Relaxed structures: β-AlIn0.5Ga0.5O3/β-Al0.25Ga1.75O3 on β-In0.25Ga1.75O3(010)

Each layer is strained to the substrate's lattice, and an alloy is one ordered cell. In a superlattice, the layers' middles were held while the interfaces relaxed.

A superlattice of the two layers (Al18Ga31In7O84), relaxed in r2SCAN:
140
Lattice="5.861 0 0 -2.866 12.1013 0 0 0 21.2066" pbc="T T T"
In -0.035 8.009 0.028
Al 2.982 4.06 0.056
Ga 1.409 1.881 1.439
Ga 1.656 10.263 1.44
O -1.339 12.036 1.413
O 4.35 0.099 1.465
O 1.636 3.923 1.481
O 4.171 4.073 1.521
Ga -0.014 4.862 1.502
Ga 2.943 7.048 1.516
O -1.364 8.016 1.634
O 1.452 8.193 1.568
Ga 4.415 1.127 2.981
O 0.193 1.988 2.958
O 2.834 2.154 2.986
Al 3.008 4.104 3.011
O 0.072 5.972 2.972
O 2.874 5.985 3.005
Ga -0.031 7.959 3.027
O 0.187 10.006 2.979
O 2.825 10.204 2.975
Ga -1.387 11.031 2.963
O 4.346 0.061 4.482
Ga 1.423 1.946 4.482
O 1.651 3.969 4.482
O 4.196 4.103 4.482
Ga 0.004 4.911 4.482
Ga 2.962 7.093 4.482
O -1.277 7.988 4.482
O 1.385 8.133 4.482
Ga 1.594 10.186 4.482
O -1.335 12.087 4.482
Ga 4.413 1.128 5.975
O 0.181 2.007 5.975
O 2.842 2.172 5.975
Al 3.022 4.137 5.975
O 0.076 5.98 5.975
O 2.903 6.021 5.975
Ga -0.038 7.935 5.975
O 0.178 9.991 5.975
O 2.828 10.147 5.975
Ga -1.404 11.016 5.975
O 4.202 4.093 7.437
O -1.288 7.987 7.442
O 4.354 0.081 7.485
Ga 1.413 1.908 7.497
O 1.642 3.953 7.467
Ga 0.002 4.922 7.473
Ga 2.959 7.082 7.474
O 1.393 8.143 7.461
Ga 1.603 10.224 7.485
O -1.328 12.072 7.477
Al 3.001 4.074 8.888
Ga -0.022 7.996 8.901
Ga 4.417 1.122 9.008
O 0.232 1.894 9.046
O 2.819 2.114 8.992
O 0.097 6.014 8.96
O 2.882 5.991 8.969
O 0.19 10.031 8.962
O 2.825 10.214 8.994
Ga -1.39 11.044 9.006
O 4.271 4.032 10.252
O -1.321 8.06 10.314
O 1.563 3.819 10.352
Ga 0.023 4.878 10.405
Ga 2.965 7.145 10.405
O 1.446 8.229 10.378
O 4.355 0.11 10.543
Al 1.391 1.831 10.531
Ga 1.649 10.284 10.53
O -1.342 12.056 10.547
In 3.008 4.093 11.927
In -0.006 7.995 11.94
Al 4.406 1.059 12.035
O 0.177 1.824 12.019
O 2.785 1.913 11.985
O 0.083 5.837 11.987
O 2.891 6.228 12.006
O 0.207 10.194 12.04
Al -1.384 11.088 12.039
O 2.865 10.298 12.074
O 4.363 0.112 13.532
O 1.498 3.715 13.516
O 4.351 3.918 13.509
Ga 0.034 4.851 13.536
Ga 2.958 7.242 13.536
O -1.351 8.153 13.513
O 1.501 8.383 13.517
O -1.356 12.016 13.544
Al 1.334 1.764 13.552
Al 1.658 10.35 13.556
Al 4.389 1.013 15.064
O 0.169 1.744 15.064
O 2.766 1.855 15.064
In 2.967 4.031 15.064
O 0.117 5.897 15.064
O 2.878 6.204 15.064
In 0.028 8.07 15.064
O 0.229 10.246 15.064
O 2.826 10.357 15.064
Al -1.394 11.088 15.064
O 4.361 0.115 16.6
Al 1.321 1.726 16.6
O 1.471 3.703 16.6
O 4.356 3.937 16.6
Ga 0.031 4.873 16.6
Ga 2.964 7.228 16.6
O -1.361 8.165 16.6
O 1.524 8.398 16.6
Al 1.674 10.375 16.6
O -1.366 11.986 16.6
Al 4.4 1.036 18.111
O 0.169 1.802 18.126
O 2.775 1.886 18.142
O 2.835 6.194 18.11
O 0.227 10.217 18.134
O 2.836 10.344 18.113
Al -1.386 11.081 18.128
In 2.991 4.064 18.185
O 0.052 5.837 18.166
In 0.012 8.015 18.152
O 4.357 0.08 19.595
Al 1.385 1.812 19.617
Al 1.657 10.323 19.613
O -1.344 12.042 19.635
Ga -0.002 4.81 19.717
Ga 2.929 7.133 19.697
O -1.404 8.096 19.677
O 1.503 8.335 19.677
O 1.554 3.788 19.772
O 4.229 4.006 19.877
Ga 4.407 1.104 21.128
O 0.216 1.89 21.095
O 0.201 10.189 21.122
O 2.859 10.3 21.094
Al -1.389 11.086 21.124
O 2.807 2.096 21.152
O 0.078 5.888 21.188
O 2.868 6.014 21.174
